Relaxed structures from a DFT study of a free-standing 1.83 nm thick (111) film of TiN (Fm-3m); 15 atomic layers, both faces Ti-terminated

They can include metastable forms, forms that only their symmetry keeps from distorting, and reference structures, such as a clean host or a free molecule. Many lattices were held, and may come from another functional.

A film (7 N and 8 Ti atoms), relaxed in PBEsol:
15
Lattice="2.9943 0 0 1.4972 2.5932 0 0 0 32.1" pbc="T T F"
Ti 1.497 0.864 7.672
N 2.994 1.729 8.747
Ti 0 0 9.974
N 1.497 0.864 11.208
Ti 2.994 1.729 12.435
N 0 0 13.622
Ti 1.497 0.864 14.827
N 2.994 1.729 16.05
Ti 0 0 17.273
N 1.497 0.864 18.478
Ti 2.994 1.729 19.665
N 0 0 20.892
Ti 1.497 0.864 22.126
N 2.994 1.729 23.353
Ti 0 0 24.428

A film (7 N and 8 Ti atoms), relaxed in r2SCAN:
15
Lattice="2.9943 0 0 1.4972 2.5932 0 0 0 32.1" pbc="T T F"
Ti 1.497 0.864 7.553
N 2.994 1.729 8.669
Ti 0 0 9.891
N 1.497 0.864 11.149
Ti 2.994 1.729 12.393
N 0 0 13.593
Ti 1.497 0.864 14.809
N 2.994 1.729 16.05
Ti 0 0 17.291
N 1.497 0.864 18.507
Ti 2.994 1.729 19.707
N 0 0 20.951
Ti 1.497 0.864 22.209
N 2.994 1.729 23.431
Ti 0 0 24.547

A film (7 N and 8 Ti atoms, net moment 1.2 μB), relaxed in r2SCAN:
15
Lattice="2.9943 0 0 1.4972 2.5932 0 0 0 32.1" pbc="T T F"
Ti 1.497 0.864 7.548
N 2.994 1.729 8.673
Ti 0 0 9.893
N 1.497 0.864 11.145
Ti 2.994 1.729 12.396
N 0 0 13.594
Ti 1.497 0.864 14.805
N 2.994 1.729 16.05
Ti 0 0 17.295
N 1.497 0.864 18.506
Ti 2.994 1.729 19.704
N 0 0 20.955
Ti 1.497 0.864 22.207
N 2.994 1.729 23.427
Ti 0 0 24.552
